Relaxed crystal structures

Sc6CoBi2 (P-62m), relaxed in r2SCAN:
{"group": "P-62m", "cell": {"a": 7.771, "c": 3.925}, "sites": [["Sc", "3g", 0.2309, 0, 0.5], ["Sc", "3f", 0.6139, 0, 0], ["Co", "1a", 0, 0, 0], ["Bi", "2d", "1/3", "2/3", 0.5]]}

Sc6CoBi2 (P-62m), relaxed in PBEsol:
{"group": "P-62m", "cell": {"a": 7.721, "c": 3.825}, "sites": [["Sc", "3g", 0.2302, 0, 0.5], ["Sc", "3f", 0.6171, 0, 0], ["Co", "1a", 0, 0, 0], ["Bi", "2d", "1/3", "2/3", 0.5]]}
